Relaxed point defects in BeZnHg2S4 (I-4)

Each is one defect in a periodic cell, named by the atoms that it adds and removes. Nearby atoms may have rearranged, and its site needn't be the most stable one. Unless it was free, the lattice is the bulk crystal's, which may come from another functional.

Zn in place of one S atom (Be6Hg12S23Zn7, charge +3, atomic moments summing to 0.6 μB), relaxed in r2SCAN:
48
Lattice="2.7871 -8.3613 -5.358 2.7871 8.3613 -5.358 8.3613 -2.7871 5.358" pbc="T T T"
Zn 5.503 -2.746 -8.086
S 7.129 -1.692 -6.674
S 4.094 -3.852 -6.624
S 4.078 1.77 -6.585
Zn 8.134 0.1 -5.455
Hg 5.527 -5.559 -5.359
Be 8.351 -2.852 -5.366
Hg 5.563 0.231 -5.101
S 9.43 -1.375 -4.155
S 3.799 -7.021 -4.14
S 7.24 -4.112 -4.097
S 12.76 -4.071 -4.128
S 3.864 -1.439 -4.123
S 3.896 4.149 -4.117
Hg 5.513 -8.409 -3.125
Hg 5.541 -2.747 -2.815
Zn 2.788 -5.553 -2.664
Zn 8.41 -5.57 -2.743
Zn 2.735 -0.021 -2.674
Zn 8.313 5.55 -2.675
Hg 11.353 -2.905 -2.428
Hg 5.224 2.977 -2.388
Zn 8.604 -0.377 -2.287
S 4.266 -4.429 -1.288
S 1.267 -1.113 -1.256
S 6.799 -6.776 -1.196
S 9.774 -4.456 -1.244
S 6.819 -1.183 -1.238
S 4.241 1.049 -1.24
S 9.848 1.15 -1.22
S 6.886 4.431 -1.243
Be 5.842 -5.205 -0.32
Hg 2.784 -2.757 -0.058
Be 11.147 -5.542 -0.032
Be 5.59 -0.005 0.007
Be 11.12 0.041 0.043
Be 11.099 5.561 -0.039
Hg 8.679 -8.392 0.052
Hg 8.356 -2.77 0.128
Hg 8.296 2.738 0.065
S 4.505 -1.348 1.223
S 10.082 -6.8 1.304
S 6.643 -4.313 1.297
S 10.047 -1.284 1.282
S 6.667 1.248 1.295
Hg 8.365 -5.575 2.681
Hg 8.408 0.021 2.702
S 7.058 -1.717 4.027

Zn in place of one S atom (Be6Hg12S23Zn7, charge +1, atomic moments summing to 0.6 μB), loosely relaxed in r2SCAN:
48
Lattice="2.7871 -8.3613 -5.358 2.7871 8.3613 -5.358 8.3613 -2.7871 5.358" pbc="T T T"
Zn 5.505 -2.756 -8.042
Zn 5.558 2.802 -8.017
S 4.059 -3.859 -6.595
S 7.105 -1.739 -6.647
S 4.102 1.795 -6.527
Hg 5.571 -5.546 -5.399
Be 8.339 -2.874 -5.395
Zn 8.128 0.032 -5.429
Be 2.783 -2.714 -5.34
Hg 5.493 5.463 -5.3
Hg 5.989 1.028 -4.738
S 3.903 -1.315 -4.265
S 3.798 -7.029 -4.137
S 7.234 -4.095 -4.078
S 12.751 -4.08 -4.104
S 9.461 -1.433 -4.138
S 3.799 4.1 -4.052
Hg 5.418 -8.514 -3.049
Hg 5.448 -2.663 -2.948
Zn 8.383 -5.588 -2.74
Zn 2.784 -0.055 -2.698
Hg 11.139 2.811 -2.654
Zn 8.299 5.52 -2.67
Hg 5.664 2.683 -2.628
Zn 8.461 -0.302 -2.415
Hg 11.454 -2.895 -2.315
S 6.843 -6.789 -1.276
S 9.781 -4.461 -1.264
S 4.294 -4.403 -1.34
S 6.767 -1.187 -1.258
S 9.78 1.131 -1.273
S 1.285 -1.13 -1.246
S 4.168 1.048 -1.177
S 6.887 4.417 -1.226
Be 5.804 -5.298 -0.338
Hg 8.64 -8.398 0.046
Be 5.509 -0.027 0.008
Be 11.08 0.054 0.019
Hg 8.291 2.737 0.045
Be 11.103 5.544 -0.026
Hg 8.328 -2.769 0.056
S 4.462 -1.397 1.23
S 10.058 -6.803 1.304
S 6.622 -4.34 1.259
S 10.009 -1.302 1.267
S 6.642 1.229 1.283
Hg 8.402 0.026 2.693
S 7.056 -1.735 4.029

Zn in place of one S atom (Be6Hg12S23Zn7, charge -1, atomic moments summing to 0.6 μB), loosely relaxed in r2SCAN:
48
Lattice="2.7871 -8.3613 -5.358 2.7871 8.3613 -5.358 8.3613 -2.7871 5.358" pbc="T T T"
Zn 5.618 -2.903 -8.148
Hg 8.215 -0.033 -8.026
S 4.078 -3.899 -6.665
S 6.998 -1.758 -6.722
S 3.998 1.779 -6.749
Hg 5.644 -5.579 -5.49
Be 8.289 -2.728 -5.441
Be 2.863 2.81 -5.312
Hg 5.518 0.17 -5.203
Hg 5.52 5.43 -5.132
Zn 7.688 1.103 -4.638
S 3.896 -7.023 -4.167
S 7.247 -4.047 -4.154
S 3.761 -1.506 -4.151
S 9.227 -1.219 -4.13
S 12.831 -4.042 -4.043
S 4.025 3.86 -3.951
Zn 8.43 -5.552 -2.838
Hg 5.524 -2.71 -2.835
Zn 2.801 -5.557 -2.73
Hg 11.066 -2.648 -2.749
Hg 11.174 2.741 -2.652
Zn 8.309 5.546 -2.678
Zn 2.767 -0.049 -2.63
Hg 6.506 2.036 -2.515
Zn 8.304 0.04 -2.3
S 6.952 -6.664 -1.445
S 9.839 -4.431 -1.362
S 9.838 -10.073 -1.288
S 4.286 -4.421 -1.328
S 4.284 1.055 -1.273
S 6.826 -1.266 -1.153
S 1.299 -1.167 -1.213
S 6.838 4.516 -1.241
S 9.885 1.17 -1.099
Be 5.792 -5.385 -0.327
Be 11.105 -5.582 -0.089
Hg 8.364 -8.39 -0.033
Be 5.5 -0.074 0.014
Hg 8.357 2.933 0.009
Be 11.142 5.554 -0.003
Hg 8.422 -2.861 0.152
S 9.999 -6.874 1.188
S 6.706 1.252 1.189
S 6.657 -4.345 1.251
S 4.416 -1.328 1.292
S 10.072 -1.313 1.287
Hg 8.351 -0.007 2.656

Be in place of one S atom (Be7Hg12S23Zn6, charge +2), loosely relaxed in r2SCAN:
48
Lattice="2.7871 -8.3613 -5.358 2.7871 8.3613 -5.358 8.3613 -2.7871 5.358" pbc="T T T"
Hg 8.29 0.02 -8.008
Zn 5.608 -2.688 -7.882
S 4.143 -3.923 -6.613
S 4.136 1.692 -6.568
S 7.048 -1.567 -6.437
Hg 5.653 -5.614 -5.435
Be 8.34 -2.87 -5.365
Be 2.865 -2.793 -5.362
Be 5.331 2.909 -5.389
Hg 6.077 0.289 -4.846
S 3.925 -7.089 -4.151
S 7.277 -4.152 -4.052
S 12.893 -4.192 -4.129
S 9.502 -1.526 -4.107
S 3.908 -1.424 -4.146
S 4.039 4.021 -4.127
Hg 5.677 -2.601 -2.982
Hg 5.948 2.231 -2.91
Zn 2.774 -5.653 -2.796
Hg 11.103 -3.047 -2.844
Zn 2.838 -0.007 -2.656
Hg 11.193 2.684 -2.713
Zn 8.402 -5.627 -2.624
Zn 8.306 5.487 -2.608
Zn 8.557 -0.415 -2.359
S 6.737 4.298 -1.389
S 1.236 -1.091 -1.346
S 9.815 1.11 -1.256
S 9.809 -10.089 -1.25
S 6.873 -6.697 -1.224
S 9.867 -4.484 -1.212
S 6.84 -1.252 -1.156
S 4.327 1.052 -1.22
S 4.09 -4.569 -1.083
Be 5.818 -5.279 -0.251
Hg 8.436 -8.369 0.021
Be 11.12 0.023 -0.003
Hg 8.27 2.784 -0.03
Be 11.136 5.558 -0.017
Hg 2.74 -2.427 0.097
Be 5.573 -0.025 0.077
Hg 8.446 -2.84 0.16
S 10.09 -6.878 1.236
S 6.664 -4.328 1.315
S 10.078 -1.286 1.302
S 6.704 1.267 1.309
S 4.493 -1.284 1.391
Hg 8.369 -0.034 2.716

Be in place of one S atom (Be7Hg12S23Zn6, charge +4), relaxed in r2SCAN:
48
Lattice="2.7871 -8.3613 -5.358 2.7871 8.3613 -5.358 8.3613 -2.7871 5.358" pbc="T T T"
Zn 5.653 -2.778 -8.02
S 4.172 -3.921 -6.666
S 7.146 -1.684 -6.608
S 4.204 1.733 -6.541
Hg 5.294 -0.352 -5.695
Be 5.268 3.158 -5.539
Be 2.837 -2.875 -5.406
Hg 5.544 -5.592 -5.315
Be 8.376 -2.809 -5.272
Be 2.753 2.753 -5.246
S 3.96 -7.156 -4.13
S 12.926 -4.155 -4.119
S 7.27 -4.146 -4.063
S 3.824 -1.559 -4.062
S 9.481 -1.453 -4.06
S 4.091 4.001 -4.117
Hg 11.002 -3.121 -2.966
Hg 5.761 -2.55 -2.928
Zn 2.889 -5.636 -2.844
Hg 11.213 2.609 -2.761
Zn 2.756 0.009 -2.696
Hg 5.617 -8.296 -2.637
Zn 8.397 -5.622 -2.631
Zn 8.42 5.528 -2.649
Zn 8.668 -0.433 -2.218
Hg 5.397 2.903 -2.1
S 1.217 -1.143 -1.374
S 9.866 -10.071 -1.249
S 6.914 -6.7 -1.203
S 9.877 -4.501 -1.222
S 4.263 0.978 -1.219
S 9.928 1.102 -1.187
S 6.95 4.498 -1.174
S 4.14 -4.529 -1.101
S 6.876 -1.226 -1.141
Be 5.855 -5.283 -0.252
Hg 2.923 -2.233 -0.051
Hg 8.441 -8.421 0.015
Hg 8.413 -2.916 0.145
Be 5.631 -0.007 0.076
Hg 8.398 2.701 0.08
S 10.104 -6.945 1.209
S 6.67 -4.384 1.348
S 10.025 -1.32 1.292
S 6.714 1.299 1.291
S 4.579 -1.259 1.401
Hg 8.352 -0.017 2.725
Be 8.374 -2.812 5.317

Be in place of one S atom (Be7Hg12S23Zn6, charge -2), relaxed in r2SCAN:
48
Lattice="2.7871 -8.3613 -5.358 2.7871 8.3613 -5.358 8.3613 -2.7871 5.358" pbc="T T T"
Be 5.582 -0.049 -10.649
Zn 5.486 -2.814 -8.1
Hg 8.29 -0.037 -7.852
Zn 5.559 2.702 -7.906
S 7.027 -1.842 -6.705
S 3.903 1.703 -6.682
S 4.037 -3.902 -6.593
Be 8.351 -2.775 -5.411
Hg 5.523 -5.569 -5.336
Hg 11.239 -0.157 -5.27
Hg 5.708 0.099 -5.079
Hg 5.577 5.41 -4.97
Be 6.871 2.025 -4.751
S 7.231 -4.079 -4.083
S 12.726 -4.077 -4.095
S 9.298 -1.374 -4.127
S 3.703 4.033 -4.134
S 3.888 -7.089 -4.015
S 3.759 -1.552 -4.041
Zn 8.457 0.857 -3.684
Hg 5.762 -2.434 -2.859
Hg 11.037 -2.701 -2.752
Hg 5.834 2.345 -2.785
Zn 8.456 -5.557 -2.741
Zn 2.746 -0.002 -2.611
Zn 8.382 5.496 -2.623
Hg 11.265 2.767 -2.468
S 9.678 1.076 -1.457
S 9.923 -10.091 -1.261
S 7.089 -6.757 -1.336
S 9.835 -4.443 -1.25
S 6.876 -0.986 -1.25
S 6.863 4.498 -1.22
S 1.371 -1.145 -1.113
S 4.18 1.079 -1.137
S 4.259 -4.859 -0.856
Hg 8.354 2.782 -0.215
Hg 8.314 -2.671 -0.052
Be 11.019 0.046 -0.126
Be 11.081 -5.622 0.028
Be 5.504 -0.074 0.034
Be 6.029 -5.681 0.063
S 6.687 1.281 1.215
S 10.048 -6.939 1.329
S 6.868 -4.261 1.318
S 10.031 -1.296 1.262
S 4.469 -1.352 1.355
Hg 8.34 0.014 2.637

Be in place of one S atom (Be7Hg12S23Zn6, charge -4), loosely relaxed in r2SCAN:
48
Lattice="2.7871 -8.3613 -5.358 2.7871 8.3613 -5.358 8.3613 -2.7871 5.358" pbc="T T T"
Zn 5.438 2.823 -8.072
Zn 5.495 -2.674 -8.047
S 4.08 -3.889 -6.633
S 7.103 -1.721 -6.631
S 4.172 1.767 -6.503
Hg 6.892 0.535 -5.459
Hg 5.631 -5.445 -5.387
Be 13.898 -2.804 -5.35
Hg 11.026 -0.082 -5.373
Hg 5.598 5.412 -5.354
Be 8.427 -2.798 -5.303
Be 2.882 2.947 -5.315
S 3.845 -1.392 -4.206
S 3.826 -7.009 -4.135
S 12.735 -3.998 -4.068
S 7.243 -4.001 -4.03
S 9.491 -1.524 -4.003
S 3.878 4.241 -4.017
S 8.636 3.344 -3.926
Be 7.402 1.836 -3.725
Hg 5.532 -8.455 -2.963
Hg 5.397 2.196 -2.915
Hg 5.604 -2.337 -2.776
Zn 8.459 -5.517 -2.736
Zn 2.76 -0.055 -2.637
Zn 8.255 0.113 -2.647
Zn 8.259 5.365 -2.642
Hg 11.199 -2.673 -2.399
S 4.284 -4.351 -1.56
S 6.903 -6.71 -1.48
S 9.886 -4.479 -1.285
S 9.986 1.16 -1.276
S 1.294 -1.15 -1.168
S 6.777 4.402 -1.182
S 6.993 -1.167 -1.085
S 4.103 0.948 -0.973
Be 5.38 -5.686 -0.435
Hg 8.422 2.774 -0.237
Be 11.142 -5.566 -0.021
Be 5.622 -0.073 0.053
Hg 8.171 -3.041 0.664
S 9.969 -6.914 1.127
S 6.72 1.288 1.246
S 4.55 -1.444 1.277
S 10.25 -1.17 1.349
Hg 8.338 -5.279 2.362
Hg 8.385 -0.09 2.573
S 7.018 -1.75 4.033

Be in place of one S atom (Be7Hg12S23Zn6, charge +1, atomic moments summing to 0.7 μB), relaxed in r2SCAN:
48
Lattice="2.7871 -8.3613 -5.358 2.7871 8.3613 -5.358 8.3613 -2.7871 5.358" pbc="T T T"
Zn 5.539 2.685 -8.116
Zn 5.653 -2.784 -7.932
Hg 8.179 0.011 -7.936
S 4.139 -3.941 -6.611
S 7.094 -1.71 -6.486
S 4.2 1.653 -6.483
Hg 5.701 -5.643 -5.5
Be 8.397 -2.915 -5.374
Be 2.834 -2.819 -5.344
Be 5.297 2.96 -5.311
Hg 11.135 -0.039 -5.25
Hg 6.583 0.215 -4.517
S 3.888 4.15 -4.288
S 3.927 -7.066 -4.161
S 3.879 -1.425 -4.211
S 7.272 -4.173 -4.058
S 12.917 -4.171 -4.104
S 9.539 -1.612 -4.044
Hg 5.617 -2.62 -3.034
Hg 5.977 2.523 -2.963
Hg 11.185 -3.055 -2.704
Zn 2.862 -0.005 -2.728
Hg 11.182 2.682 -2.676
Zn 8.379 -5.645 -2.625
Zn 8.31 5.529 -2.622
Zn 8.355 -0.34 -2.527
S 1.22 -1.047 -1.384
S 9.742 1.054 -1.355
S 4.361 1.056 -1.311
S 6.862 4.322 -1.284
S 9.797 -10.059 -1.24
S 6.843 -6.704 -1.215
S 9.838 -4.519 -1.193
S 6.803 -1.296 -1.16
S 4.072 -4.547 -1.081
Be 5.788 -5.268 -0.255
Be 11.072 0 -0.112
Be 5.558 -0.031 0.025
Hg 8.361 2.736 0.049
Hg 2.738 -2.342 0.088
Hg 8.415 -2.825 0.168
S 10.057 -6.917 1.25
S 6.646 -4.322 1.317
S 10.067 -1.267 1.266
S 6.69 1.258 1.297
S 4.48 -1.242 1.396
Hg 8.359 -0.037 2.732
Be 8.342 -2.782 5.332

Be in place of one S atom (Be7Hg12S23Zn6, charge -1, atomic moments summing to 0.7 μB), relaxed in r2SCAN:
48
Lattice="2.7871 -8.3613 -5.358 2.7871 8.3613 -5.358 8.3613 -2.7871 5.358" pbc="T T T"
Be 5.573 -0.058 -10.661
Zn 5.5 -2.775 -8.065
Hg 8.33 -0.039 -7.885
Zn 5.573 2.686 -7.907
S 3.915 1.687 -6.67
S 4.042 -3.9 -6.602
S 6.947 -1.693 -6.605
Be 8.323 -2.78 -5.458
Hg 5.489 -5.559 -5.309
Hg 11.286 -0.142 -5.281
Hg 5.522 0.162 -5
Hg 5.58 5.456 -5.005
Be 6.929 1.997 -4.749
S 9.332 -1.405 -4.177
S 7.24 -4.092 -4.108
S 12.714 -4.094 -4.112
S 3.748 4.048 -4.095
S 3.887 -7.108 -4.017
S 3.783 -1.566 -4.012
Zn 8.536 0.831 -3.618
Hg 5.825 -2.45 -2.857
Hg 5.637 2.291 -2.852
Hg 11.025 -2.717 -2.753
Zn 8.46 -5.555 -2.735
Zn 2.74 -0.009 -2.606
Zn 8.375 5.472 -2.64
Hg 11.279 2.764 -2.485
S 9.699 1.091 -1.437
S 6.762 4.415 -1.363
S 7.104 -6.765 -1.321
S 6.895 -0.958 -1.268
S 9.837 -4.441 -1.241
S 1.373 -1.15 -1.115
S 4.17 1.083 -1.128
S 4.268 -4.897 -0.824
Hg 8.319 2.801 -0.192
Hg 8.324 -2.652 -0.076
Be 11.032 0.043 -0.095
Be 11.098 -5.619 0.022
Be 5.529 -0.061 0.027
Be 6.064 -5.662 0.065
S 6.695 1.289 1.214
S 10.079 -6.938 1.341
S 6.895 -4.254 1.316
S 4.486 -1.345 1.347
S 10.044 -1.296 1.274
Hg 8.337 0.005 2.642
S 7.124 -1.755 4.083

Be in place of one S atom (Be7Hg12S23Zn6, charge -3, atomic moments summing to 0.6 μB), loosely relaxed in r2SCAN:
48
Lattice="2.7871 -8.3613 -5.358 2.7871 8.3613 -5.358 8.3613 -2.7871 5.358" pbc="T T T"
Hg 8.282 -0.137 -8.236
Zn 5.422 2.836 -8.119
Zn 5.604 -2.772 -8.05
S 4.091 -3.903 -6.66
S 7.039 -1.666 -6.575
S 4.135 1.735 -6.576
Hg 6.538 0.723 -5.485
Hg 11.026 -0.046 -5.393
Hg 5.584 -5.454 -5.341
Be 8.366 -2.749 -5.296
Be 2.887 2.914 -5.295
Hg 5.546 5.408 -5.329
S 3.857 -1.36 -4.241
S 3.828 -7.027 -4.128
S 12.817 -4.06 -4.054
S 7.239 -4.017 -4.031
S 9.425 -1.43 -4.004
S 8.638 3.399 -3.958
S 4.004 4.063 -3.948
Be 7.499 1.833 -3.761
Hg 5.57 -2.415 -2.833
Zn 8.451 -5.551 -2.746
Zn 2.759 -0.052 -2.655
Hg 11.187 -2.702 -2.557
Hg 5.659 2.06 -2.575
Zn 8.22 5.379 -2.599
Zn 8.352 0.086 -2.467
S 4.241 -4.349 -1.561
S 6.866 -6.709 -1.486
S 9.792 -10.125 -1.306
S 9.905 -4.474 -1.35
S 10.036 1.219 -1.277
S 1.303 -1.163 -1.175
S 6.942 -1.194 -1.102
S 6.775 4.423 -1.116
S 4.075 0.928 -0.955
Be 5.395 -5.638 -0.46
Hg 8.452 2.784 -0.164
Be 11.165 -5.55 -0.068
Be 11.123 5.542 0.004
Be 5.586 -0.103 0.095
Hg 8.226 -2.974 0.47
S 9.97 -6.888 1.095
S 6.717 1.263 1.237
S 4.512 -1.464 1.298
S 10.207 -1.188 1.33
Hg 8.461 -5.065 2.165
Hg 8.369 -0.101 2.612

One Zn vacancy (Be12Hg24S48Zn11, charge -2), relaxed in r2SCAN:
95
Lattice="-8.3613 -8.3613 -5.358 8.3613 -8.3613 -5.358 5.5742 -5.5742 10.716" pbc="T T T"
S 0.964 -15.4 -9.432
S -1.461 -14.903 -6.624
S 1.461 -12.973 -6.642
Hg -0.045 -16.598 -5.499
Hg 0.05 -11.283 -5.503
Be 2.776 -19.486 -5.354
Be 2.792 -13.888 -5.353
Hg -5.524 -11.152 -5.384
Be -2.785 -8.383 -5.357
Be 2.805 -8.362 -5.36
Hg 5.577 -11.099 -5.338
S 3.901 -18.21 -4.084
S 1.707 -15.237 -4.091
S -1.704 -12.631 -4.076
S 3.926 -12.616 -4.085
S 1.681 -9.675 -4.124
S -3.897 -9.648 -4.063
S 7.256 -9.644 -4.085
S -1.682 -7.067 -4.089
S 3.921 -7.053 -4.116
Hg -5.695 -8.29 -2.792
Zn 2.775 -16.728 -2.672
Hg 0.012 -13.934 -2.726
Hg 5.594 -13.922 -2.677
Zn -2.779 -11.14 -2.667
Zn 2.8 -11.126 -2.686
Zn 8.366 -11.125 -2.668
Hg 0.026 -8.384 -2.706
Zn -2.815 -5.574 -2.686
Zn 2.816 -5.577 -2.687
Hg 5.664 -8.223 -2.59
S 4.268 -15.587 -1.285
S 1.308 -12.245 -1.267
S 4.304 -10.031 -1.282
S -4.292 -6.687 -1.275
S 1.311 -6.677 -1.267
S -1.318 -4.468 -1.262
S 4.297 -4.469 -1.271
S 1.324 -17.843 -1.236
S -4.282 -12.243 -1.25
S 6.889 -12.248 -1.242
S -1.292 -10.033 -1.247
S 9.839 -10.013 -1.243
Be 0.017 -16.72 -0.006
Be 5.53 -16.719 -0.014
Hg -2.785 -13.935 0.001
Hg 2.769 -13.946 0.015
Be 0.006 -11.154 0.004
Be 5.576 -11.137 0.014
Hg 2.805 -8.379 -0.019
Hg -2.812 -8.343 -0.027
Be 0.003 -5.566 -0.007
Be 5.572 -5.621 0.021
Hg 2.914 -19.465 0.145
Hg 8.339 -13.946 0.061
S -1.099 -6.873 1.248
S 4.613 -18.052 1.272
S 1.121 -15.448 1.29
S 6.684 -15.444 1.277
S -1.098 -12.454 1.271
S 4.466 -12.455 1.271
S 10.04 -12.441 1.261
S 1.116 -9.853 1.264
S 6.696 -9.831 1.251
S 4.437 -6.885 1.296
S 1.106 -4.251 1.255
Hg 2.927 -16.81 2.584
Zn 5.574 -13.96 2.691
Zn 0.028 -13.938 2.688
Zn 11.146 -13.94 2.67
Hg -2.785 -11.154 2.732
Hg 2.769 -11.175 2.715
Hg 8.368 -11.106 2.685
Zn 0.001 -8.364 2.672
Zn 5.581 -8.376 2.679
Hg 2.765 -5.564 2.689
Hg 8.283 -16.85 2.785
S -1.468 -15.075 4.076
S 4.102 -15.068 4.121
S 9.644 -15.05 4.062
S 12.633 -12.863 4.087
S 1.474 -12.828 4.132
S 7.071 -12.828 4.089
S 4.09 -9.476 4.102
S -1.48 -9.446 4.087
S 1.473 -7.255 4.106
S 7.065 -7.253 4.095
Be -2.735 -13.943 5.349
Hg 5.58 -11.167 5.361
Be 2.769 -8.38 5.357
Hg -0.132 -11.194 5.514
S 1.654 -9.676 6.602
S 7.262 -9.668 6.609
S 3.886 -7.076 6.61
Hg 5.573 -8.378 8.036

One Be vacancy (Be11Hg24S48Zn12, charge -2), relaxed in r2SCAN:
95
Lattice="-8.3613 -8.3613 -5.358 8.3613 -8.3613 -5.358 5.5742 -5.5742 10.716" pbc="T T T"
S 1.044 -15.411 -9.443
Zn 0.042 -13.936 -8.035
S -1.501 -15.03 -6.626
S 1.487 -12.81 -6.588
Hg -5.614 -11.079 -5.518
Be 2.788 -13.944 -5.357
Hg -0.015 -11.141 -5.354
Be -2.817 -8.375 -5.355
Be 2.803 -8.367 -5.352
Hg 5.64 -11.137 -5.199
S 3.889 -18.229 -4.101
S 1.668 -15.251 -4.11
S -1.693 -12.636 -4.083
S 3.878 -12.646 -4.089
S -3.911 -9.668 -4.086
S 1.679 -9.663 -4.086
S 7.302 -9.685 -4.089
S -1.693 -7.065 -4.1
S 3.891 -7.066 -4.084
Hg 5.647 -8.411 -2.775
Hg -5.647 -8.305 -2.764
Zn 2.776 -16.746 -2.702
Hg -0.008 -13.958 -2.682
Hg 5.572 -13.951 -2.689
Zn 8.296 -11.16 -2.677
Zn -2.825 -11.149 -2.678
Zn 2.796 -11.147 -2.67
Hg -0.009 -8.357 -2.672
Zn -2.783 -5.561 -2.67
Zn 2.794 -5.575 -2.688
S 1.29 -17.835 -1.273
S 4.267 -15.643 -1.275
S -4.286 -12.268 -1.251
S 1.296 -12.262 -1.268
S -1.31 -10.051 -1.264
S 9.843 -10.058 -1.29
S 4.275 -10.044 -1.254
S -4.272 -6.681 -1.261
S 1.302 -6.679 -1.257
S -1.3 -4.463 -1.271
S 6.851 -12.291 -1.229
S 4.272 -4.483 -1.248
Hg 8.351 -8.374 -0.088
Be 5.569 -16.762 -0.007
Hg 8.341 -13.984 0.009
Hg 2.798 -13.947 -0.014
Be -0.012 -11.164 -0.002
Be 5.549 -11.165 0.014
Be 11.126 -11.14 -0.015
Hg -2.812 -8.372 0.007
Hg 2.793 -8.368 -0.017
Be -0.004 -5.557 -0.004
Be 5.575 -5.586 0.006
S 4.455 -18.063 1.236
S 1.126 -15.442 1.231
S 10.008 -12.458 1.223
S 1.103 -4.255 1.245
S 6.671 -15.467 1.28
S -1.094 -12.452 1.268
S 4.447 -12.46 1.284
S 1.104 -9.86 1.254
S 6.668 -9.85 1.254
S -1.104 -6.883 1.25
S 4.46 -6.878 1.271
Hg 2.791 -16.778 2.642
Hg 2.756 -5.54 2.647
Hg 8.407 -16.72 2.726
Zn 0.001 -13.993 2.674
Zn 5.567 -13.964 2.681
Zn 11.14 -13.89 2.679
Hg 2.738 -11.18 2.727
Hg 8.353 -11.158 2.666
Zn -0.013 -8.385 2.679
Zn 5.573 -8.367 2.678
Hg -2.836 -11.236 2.773
S 4.062 -15.06 4.093
S 9.684 -15.05 4.123
S -1.479 -14.991 4.079
S 12.615 -12.889 4.085
S 1.452 -12.836 4.121
S 7.056 -12.847 4.094
S -1.488 -9.487 4.087
S 4.086 -9.478 4.09
S 1.487 -7.262 4.077
S 7.044 -7.26 4.108
Hg 11.164 -11.232 5.206
Be 2.793 -8.354 5.349
Be 8.357 -8.379 5.347
Hg 5.578 -11.153 5.376
Hg 5.561 -5.574 5.436
Hg -0.073 -11.178 5.535
S 1.691 -9.656 6.607
S 7.251 -9.668 6.614
S 3.872 -7.072 6.628
Hg 5.623 -8.293 8.118
